Relaxed surfaces of BaSnAu2Se4 (I222)

Miller indices refer to the conventional cell with roughly a = 6.8 Å, b = 8.0 Å, c = 8.3 Å. A slab's termination, or an adsorbate's site, needn't be the most stable one. Unless it was free, the lattice is the bulk crystal's, which may come from another functional.

A (010) slab (6 Au, 3 Ba, 12 Se and 3 Sn atoms), relaxed in r2SCAN:
24
Lattice="6.8522 0 0 0 8.4746 0 0 0 26.9366" pbc="T T F"
Se 5.522 2.532 7.845
Se 1.33 5.942 7.845
Au 3.511 2.712 9.212
Sn 0 4.237 9.207
Au 3.341 5.762 9.212
Ba 0 0 9.701
Se 1.573 2.819 10.7
Se 5.279 5.656 10.7
Se 4.879 1.547 12.032
Se 1.973 6.928 12.032
Sn 3.426 0 13.468
Au 0 1.509 13.468
Ba 3.426 4.237 13.468
Au 0 6.965 13.468
Se 1.973 1.547 14.904
Se 4.879 6.928 14.904
Se 5.279 2.819 16.236
Se 1.573 5.656 16.236
Ba 0 0 17.235
Au 3.341 2.712 17.724
Sn 0 4.237 17.73
Au 3.511 5.762 17.724
Se 1.33 2.532 19.092
Se 5.522 5.942 19.092

A (001) slab (6 Au, 3 Ba, 12 Se and 3 Sn atoms), relaxed in r2SCAN:
24
Lattice="6.8522 0 0 0 8.2102 0 0 0 27.3034" pbc="T T F"
Au 3.426 0 7.904
Se 5.325 1.532 7.887
Se 1.527 6.678 7.887
Sn 0 0 9.265
Ba 3.426 4.105 9.577
Au 3.426 0 10.873
Se 1.447 1.449 10.86
Se 5.406 6.761 10.86
Se 4.896 2.633 12.157
Au 0 4.105 12.166
Se 1.956 5.577 12.157
Ba 0 0 13.652
Sn 3.426 4.105 13.652
Se 1.956 2.633 15.147
Au 0 4.105 15.137
Se 4.896 5.577 15.147
Au 3.426 0 16.431
Se 5.406 1.449 16.443
Se 1.447 6.761 16.443
Ba 3.426 4.105 17.727
Sn 0 0 18.039
Au 3.426 0 19.4
Se 1.527 1.532 19.416
Se 5.325 6.678 19.416
